Relaxed structures: Pt2PdB

Films of Pt2PdB with (100) faces were cut to different thicknesses. Each has the bulk's composition, and bare surfaces. Indices refer to the conventional cell of the ordered crystal (Cmcm). The in-plane lattice was held at the bulk's, and all atoms relaxed.

Pt2PdB (Cmcm), relaxed in PBEsol:
{"group": "Cmcm", "cell": {"a": 3.366, "b": 11.435, "c": 5.458}, "sites": [["B", "4c", 0, 0.1926, 0.25], ["Pd", "4c", 0, 0.0023, 0.75], ["Pt", "8f", 0, 0.3459, 0.0017]]}

The (100) surface of Pt2PdB (Cmcm), 5.1 Å film, relaxed in r2SCAN:
24
Lattice="5.4783 0 0 0 11.5917 0 0 0 16.3674" pbc="T T F"
Pd 1.37 5.546 6.13
Pd 4.109 6.046 6.13
Pt 2.741 1.99 6.665
Pt 5.476 1.99 6.665
B 1.37 3.568 6.696
B 4.109 8.024 6.696
Pt 0.002 9.601 6.665
Pt 2.737 9.601 6.665
Pd 4.109 0.014 8.184
B 4.109 2.535 8.184
Pt 2.769 4.375 8.184
Pt 5.448 4.375 8.184
Pt 0.03 7.217 8.184
Pt 2.709 7.217 8.184
B 1.37 9.057 8.184
Pd 1.37 11.578 8.184
Pt 2.741 1.99 9.702
Pt 5.476 1.99 9.702
B 1.37 3.568 9.671
B 4.109 8.024 9.671
Pt 0.002 9.601 9.702
Pt 2.737 9.601 9.702
Pd 1.37 5.546 10.238
Pd 4.109 6.046 10.238

The (100) surface of Pt2PdB (Cmcm), 5.1 Å film, relaxed in PBEsol:
24
Lattice="5.4581 0 0 0 11.4344 0 0 0 16.3674" pbc="T T F"
Pd 1.365 5.502 6.173
Pd 4.094 5.932 6.173
Pt 2.73 1.93 6.664
Pt 5.457 1.93 6.664
B 1.365 3.511 6.697
B 4.094 7.923 6.697
Pt 0.001 9.504 6.664
Pt 2.728 9.504 6.664
Pd 4.094 0.009 8.184
B 4.094 2.467 8.184
Pt 2.762 4.296 8.184
Pt 5.425 4.296 8.184
Pt 0.033 7.138 8.184
Pt 2.696 7.138 8.184
B 1.365 8.967 8.184
Pd 1.365 11.426 8.184
Pt 2.73 1.93 9.703
Pt 5.457 1.93 9.703
B 1.365 3.511 9.67
B 4.094 7.923 9.67
Pt 0.001 9.504 9.703
Pt 2.728 9.504 9.703
Pd 1.365 5.502 10.194
Pd 4.094 5.932 10.194

The (100) surface of Pt2PdB (Cmcm), 6.7 Å film, relaxed in r2SCAN:
32
Lattice="5.4783 0 0 0 11.5917 0 0 0 18.0511" pbc="T T F"
Pt 2.742 2.353 6.613
Pt 5.476 2.353 6.613
Pd 4.109 5.744 6.615
Pd 1.37 5.848 6.615
Pt 0.003 9.239 6.613
Pt 2.737 9.239 6.613
B 1.37 3.875 6.976
B 4.109 7.717 6.976
Pd 1.37 0.023 7.272
Pd 4.109 11.569 7.272
B 4.109 2.681 8.157
B 1.37 8.91 8.157
Pt 0.001 4.335 8.663
Pt 2.738 4.335 8.663
Pt 2.74 7.257 8.663
Pt 5.477 7.257 8.663
Pt 2.74 1.461 9.388
Pt 5.477 1.461 9.388
Pt 0.001 10.131 9.388
Pt 2.738 10.131 9.388
B 1.37 3.114 9.894
B 4.109 8.477 9.894
Pd 1.37 5.818 10.78
Pd 4.109 5.773 10.78
B 4.109 1.921 11.075
B 1.37 9.671 11.075
Pd 1.37 0.052 11.436
Pt 0.003 3.443 11.438
Pt 2.737 3.443 11.438
Pt 2.742 8.149 11.438
Pt 5.476 8.149 11.438
Pd 4.109 11.54 11.436

The (100) surface of Pt2PdB (Cmcm), 6.7 Å film, relaxed in PBEsol:
32
Lattice="5.4581 0 0 0 11.4344 0 0 0 18.0511" pbc="T T F"
Pt 2.73 2.355 6.625
Pt 5.457 2.355 6.625
Pd 4.094 5.576 6.65
Pd 1.365 5.858 6.65
Pt 0.001 9.079 6.625
Pt 2.728 9.079 6.625
B 1.365 3.881 6.997
B 4.094 7.553 6.997
Pd 1.365 0.02 7.233
Pd 4.094 11.414 7.233
B 4.094 2.669 8.168
B 1.365 8.765 8.168
Pt 0.003 4.297 8.704
Pt 2.726 4.297 8.704
Pt 2.732 7.138 8.704
Pt 5.455 7.138 8.704
Pt 2.732 1.42 9.347
Pt 5.455 1.42 9.347
Pt 0.003 10.014 9.347
Pt 2.726 10.014 9.347
B 1.365 3.048 9.883
B 4.094 8.387 9.883
Pd 1.365 5.738 10.819
Pd 4.094 5.697 10.819
B 4.094 1.836 11.054
B 1.365 9.599 11.054
Pd 1.365 0.141 11.402
Pt 0.001 3.362 11.426
Pt 2.728 3.362 11.426
Pt 2.73 8.072 11.426
Pt 5.457 8.072 11.426
Pd 4.094 11.293 11.402

The (100) surface of Pt2PdB (Cmcm), 8.4 Å film, relaxed in r2SCAN:
40
Lattice="5.4783 0 0 0 11.5917 0 0 0 19.7349" pbc="T T F"
Pt 2.745 2.015 6.454
Pt 5.472 2.015 6.454
Pt 0.006 9.576 6.454
Pt 2.733 9.576 6.454
B 1.37 3.554 6.73
Pd 1.37 5.614 6.711
Pd 4.109 5.978 6.711
B 4.109 8.038 6.73
Pd 1.37 0.019 7.813
Pd 4.109 11.572 7.813
B 4.109 2.129 8.131
B 1.37 9.463 8.131
Pt 2.758 3.9 8.389
Pt 5.459 3.9 8.389
Pt 0.019 7.692 8.389
Pt 2.72 7.692 8.389
Pt 2.759 1.455 9.867
Pt 5.458 1.455 9.867
B 1.37 3.088 9.867
Pd 1.37 5.803 9.867
Pd 4.109 5.789 9.867
B 4.109 8.503 9.867
Pt 0.02 10.136 9.867
Pt 2.719 10.136 9.867
Pt 2.758 3.9 11.346
Pt 5.459 3.9 11.346
Pt 0.019 7.692 11.346
Pt 2.72 7.692 11.346
B 4.109 2.129 11.604
B 1.37 9.463 11.604
Pd 1.37 0.019 11.922
Pd 4.109 11.572 11.922
B 1.37 3.554 13.004
Pd 1.37 5.614 13.024
Pd 4.109 5.978 13.024
B 4.109 8.038 13.004
Pt 2.745 2.015 13.281
Pt 5.472 2.015 13.281
Pt 0.006 9.576 13.281
Pt 2.733 9.576 13.281

The (100) surface of Pt2PdB (Cmcm), 8.4 Å film, relaxed in PBEsol:
40
Lattice="5.4581 0 0 0 11.4344 0 0 0 19.7349" pbc="T T F"
Pd 1.365 5.459 6.22
Pd 4.094 5.975 6.22
B 1.365 3.315 6.638
B 4.094 8.119 6.638
Pt 0.006 1.689 6.689
Pt 2.723 1.689 6.689
Pt 2.735 9.745 6.689
Pt 5.452 9.745 6.689
Pt 2.751 4.113 8.076
Pt 5.436 4.113 8.076
Pt 0.022 7.321 8.076
Pt 2.707 7.321 8.076
B 4.094 2.347 8.156
B 1.365 9.088 8.156
Pd 1.365 0.004 8.386
Pd 4.094 11.431 8.386
Pt 2.743 1.978 9.867
Pt 5.444 1.978 9.867
B 1.365 3.635 9.867
Pd 1.365 5.738 9.867
Pd 4.094 5.697 9.867
B 4.094 7.799 9.867
Pt 0.014 9.456 9.867
Pt 2.715 9.456 9.867
Pd 1.365 0.004 11.348
Pd 4.094 11.431 11.348
B 4.094 2.347 11.579
B 1.365 9.088 11.579
Pt 2.751 4.113 11.659
Pt 5.436 4.113 11.659
Pt 0.022 7.321 11.659
Pt 2.707 7.321 11.659
Pt 0.006 1.689 13.046
Pt 2.723 1.689 13.046
Pt 2.735 9.745 13.046
Pt 5.452 9.745 13.046
B 1.365 3.315 13.097
B 4.094 8.119 13.097
Pd 1.365 5.459 13.515
Pd 4.094 5.975 13.515
